Relaxed structures from a DFT study of a free-standing (11-20) film of 7 cation layers cut from α (corundum, R-3c) Ga2O3; indexed on a 5.0 × 5.0 × 13.4 Å cell, bare

They can include metastable forms, forms that only their symmetry keeps from distorting, and reference structures, such as a clean host or a free molecule. Many lattices were held, and may come from another functional. Learned potentials proposed many of the starting structures, and made any amorphous part.

A film (28 Ga and 42 O atoms), relaxed in r2SCAN+rVV10:
70
Lattice="5.3259 0 0 0.6492 7.2698 0 0 0 31.9" pbc="T T F"
O 4.082 0.664 7.006
Ga 0.425 1.133 7.205
O 1.179 2.699 7.442
O 2.19 7.108 7.977
Ga 3.238 0.489 8.613
Ga 1.378 2.841 9.242
Ga 1.34 6.234 9.365
O 4.918 6.636 9.637
O 2.896 1.892 9.783
O 1.279 4.501 9.873
O 0.31 1.849 10.432
O 2.444 6.667 10.781
O 3.81 4.336 10.861
Ga 4.146 2.568 11.365
Ga 4.344 6.115 11.415
Ga 1.678 1.093 11.591
Ga 2.061 4.63 11.648
O 3.598 0.711 12.149
O 2.119 2.858 12.304
O 0.508 5.455 12.468
O 3.143 5.497 13.076
O 4.787 2.899 13.215
O 0.868 0.71 13.268
Ga 4.274 1.056 13.94
Ga 1.328 2.571 14.042
Ga 4.618 4.672 13.978
Ga 1.651 6.232 14.035
O 5.094 6.566 14.738
O 1.181 4.351 14.758
O 2.831 1.808 14.972
O 0.167 1.815 15.523
O 3.851 4.345 15.728
O 2.433 6.551 15.76
Ga 1.635 1.048 16.512
Ga 4.015 2.578 16.481
Ga 1.952 4.677 16.502
Ga 4.337 6.213 16.478
O 3.536 0.711 17.232
O 2.118 2.913 17.256
O 5.799 5.44 17.461
O 3.134 5.439 18.019
O 0.879 0.706 18.245
O 4.786 2.912 18.235
Ga 4.3 1.058 18.956
Ga 1.362 2.584 19.017
Ga 4.608 4.673 18.987
Ga 1.662 6.207 18.998
O 5.084 6.559 19.68
O 1.159 4.361 19.755
O 2.845 1.836 19.943
O 0.175 1.777 20.52
O 3.811 4.378 20.77
O 2.42 6.552 20.782
Ga 3.982 2.556 21.42
Ga 4.316 6.25 21.384
Ga 1.884 4.744 21.538
Ga 1.587 1.047 21.611
O 3.486 0.7 22.147
O 2.001 2.964 22.199
O 5.725 5.591 22.354
O 4.664 2.716 23.171
O 2.757 5.332 23.424
O 1.348 0.792 23.573
Ga 1.115 2.827 23.935
Ga 3.355 1.055 24.048
Ga 1.014 6.176 24.041
Ga 3.897 4.109 24.246
O 5.678 4.393 24.793
O 2.758 2.691 24.894
O 5.012 7.114 24.89

A film (28 Ga and 42 O atoms), relaxed in r2SCAN+rVV10:
70
Lattice="5.3259 0 0 0.6492 7.2698 0 0 0 30.8" pbc="T T F"
O 4.746 3.474 7.006
O 3.141 6.321 6.999
O 0.086 0.752 7.1
Ga 3.631 0.469 7.646
Ga 3.738 4.685 7.847
Ga 0.748 2.536 7.855
Ga 1.499 6.457 7.959
O 1.733 4.422 8.322
O 2.491 1.691 8.469
O 5.048 6.346 8.723
O 5.459 1.949 9.542
O 3.87 4.33 9.748
O 2.385 6.594 9.695
Ga 1.97 4.676 10.285
Ga 1.619 1.102 10.357
Ga 4.051 2.609 10.51
Ga 4.365 6.185 10.474
O 3.547 0.737 11.124
O 2.155 2.911 11.113
O 0.559 5.405 11.375
O 3.229 5.463 11.952
O 0.896 0.719 12.14
O 4.82 2.917 12.215
Ga 4.345 1.032 12.905
Ga 1.398 2.566 12.898
Ga 4.685 4.686 12.937
Ga 1.747 6.211 12.882
O 1.262 4.334 13.655
O 5.168 6.54 13.655
O 2.871 1.804 13.873
O 0.213 1.801 14.432
O 2.498 6.543 14.64
O 3.913 4.342 14.663
Ga 1.684 1.038 15.404
Ga 4.066 2.573 15.398
Ga 2.008 4.674 15.397
Ga 4.391 6.208 15.402
O 3.588 0.707 16.138
O 2.172 2.908 16.16
O 0.537 5.436 16.369
O 3.194 5.439 16.928
O 0.936 0.7 17.146
O 4.842 2.906 17.146
Ga 4.359 1.052 17.864
Ga 1.421 2.577 17.918
Ga 4.667 4.667 17.896
Ga 1.721 6.201 17.902
O 5.142 6.553 18.586
O 1.218 4.354 18.661
O 2.902 1.829 18.849
O 0.232 1.771 19.425
O 3.869 4.372 19.677
O 2.477 6.546 19.688
Ga 4.039 2.551 20.327
Ga 4.373 6.246 20.29
Ga 1.941 4.738 20.444
Ga 1.644 1.043 20.516
O 3.543 0.696 21.053
O 2.058 2.96 21.105
O 5.781 5.586 21.259
O 4.72 2.713 22.078
O 2.812 5.326 22.332
O 1.405 0.787 22.478
Ga 1.171 2.824 22.841
Ga 1.07 6.172 22.946
Ga 3.41 1.05 22.954
Ga 3.953 4.105 23.155
O 0.407 4.389 23.701
O 2.813 2.687 23.801
O 5.068 7.11 23.795

A film (28 Ga and 42 O atoms), relaxed in r2SCAN+rVV10:
70
Lattice="5.3259 0 0 0.6492 7.2698 0 0 0 30.8" pbc="T T F"
O 0.956 0.156 7.005
O 3.212 4.58 6.998
O 0.292 2.878 7.099
Ga 2.073 3.162 7.645
Ga 2.613 6.215 7.846
Ga 4.955 1.095 7.853
Ga 4.854 4.443 7.958
O 4.619 6.478 8.321
O 3.213 1.94 8.466
O 1.305 4.555 8.721
O 0.242 1.679 9.541
O 3.967 4.306 9.694
O 2.482 6.57 9.747
Ga 4.381 6.224 10.282
Ga 4.082 2.527 10.355
Ga 1.65 1.019 10.511
Ga 1.985 4.715 10.474
O 3.547 0.718 11.113
O 2.155 2.892 11.122
O 5.792 5.494 11.374
O 3.12 5.435 11.952
O 4.806 2.909 12.138
O 0.882 0.711 12.216
Ga 4.303 1.061 12.898
Ga 1.356 2.597 12.903
Ga 4.604 4.687 12.877
Ga 1.666 6.212 12.942
O 1.181 4.356 13.656
O 5.087 6.562 13.653
O 2.83 1.83 13.872
O 0.166 1.831 14.432
O 3.849 4.355 14.637
O 2.433 6.556 14.666
Ga 1.633 1.06 15.409
Ga 4.016 2.594 15.393
Ga 1.95 4.681 15.407
Ga 4.334 6.215 15.392
O 3.534 0.719 16.134
O 2.118 2.92 16.163
O 5.801 5.444 16.369
O 3.137 5.444 16.928
O 0.88 0.712 17.147
O 4.787 2.918 17.145
Ga 4.302 1.062 17.859
Ga 1.364 2.587 17.924
Ga 4.611 4.678 17.897
Ga 1.665 6.213 17.903
O 5.087 6.564 18.585
O 1.162 4.365 18.662
O 2.848 1.839 18.849
O 0.178 1.781 19.426
O 3.814 4.382 19.679
O 2.423 6.556 19.688
Ga 3.985 2.559 20.327
Ga 4.32 6.254 20.29
Ga 1.887 4.747 20.445
Ga 1.589 1.05 20.517
O 3.489 0.704 21.053
O 2.003 2.968 21.106
O 5.728 5.595 21.26
O 4.665 2.719 22.079
O 2.759 5.334 22.334
O 1.351 0.795 22.479
Ga 1.117 2.83 22.842
Ga 1.016 6.179 22.947
Ga 3.358 1.058 22.954
Ga 3.898 4.112 23.156
O 5.679 4.395 23.701
O 2.759 2.693 23.802
O 5.015 7.118 23.796

A film (28 Ga and 42 O atoms), relaxed in r2SCAN+rVV10:
70
Lattice="5.3259 0 0 0.6492 7.2698 0 0 0 30.9" pbc="T T F"
O 0.947 0.156 7.02
O 3.199 4.577 7.017
O 0.28 2.875 7.114
Ga 2.06 3.16 7.665
Ga 4.945 1.093 7.868
Ga 2.606 6.216 7.86
Ga 4.842 4.438 7.975
O 4.61 6.476 8.336
O 3.201 1.937 8.484
O 1.292 4.55 8.741
O 0.231 1.677 9.557
O 3.955 4.304 9.711
O 2.472 6.567 9.761
Ga 4.372 6.221 10.298
Ga 4.072 2.525 10.374
Ga 1.639 1.016 10.525
Ga 1.978 4.713 10.489
O 3.536 0.715 11.128
O 2.144 2.89 11.138
O 5.782 5.492 11.391
O 3.111 5.434 11.968
O 0.869 0.709 12.229
O 4.795 2.908 12.155
Ga 4.29 1.057 12.913
Ga 1.344 2.595 12.919
Ga 4.593 4.686 12.899
Ga 1.653 6.211 12.951
O 1.171 4.357 13.669
O 5.075 6.561 13.676
O 2.818 1.824 13.886
O 5.479 1.826 14.445
O 3.843 4.352 14.655
O 2.418 6.557 14.678
Ga 1.618 1.055 15.422
Ga 4.005 2.585 15.409
Ga 1.945 4.694 15.415
Ga 4.322 6.223 15.42
O 3.508 0.725 16.169
O 2.107 2.928 16.154
O 5.789 5.446 16.394
O 3.12 5.45 16.932
O 0.837 0.734 17.165
O 4.774 2.913 17.159
Ga 4.269 1.075 17.925
Ga 1.337 2.613 17.878
Ga 4.581 4.671 17.92
Ga 1.633 6.225 17.902
O 5.058 6.566 18.635
O 1.166 4.356 18.669
O 2.792 1.842 18.849
O 5.441 1.807 19.525
O 3.826 4.301 19.63
O 2.405 6.598 19.628
Ga 1.723 1.125 20.288
Ga 1.882 4.696 20.425
Ga 4.269 6.208 20.353
Ga 4.086 2.638 20.616
O 3.441 0.699 21.226
O 2.107 2.88 21.172
O 5.738 5.537 21.296
O 3.091 5.333 21.789
O 4.93 3.006 22.317
Ga 4.802 4.871 22.831
O 0.534 0.501 23.022
Ga 1.47 2.763 23.011
Ga 3.982 0.769 23.143
Ga 2.153 6.171 23.228
O 1.179 4.598 23.706
O 3.992 6.34 23.822
O 2.839 1.977 23.883
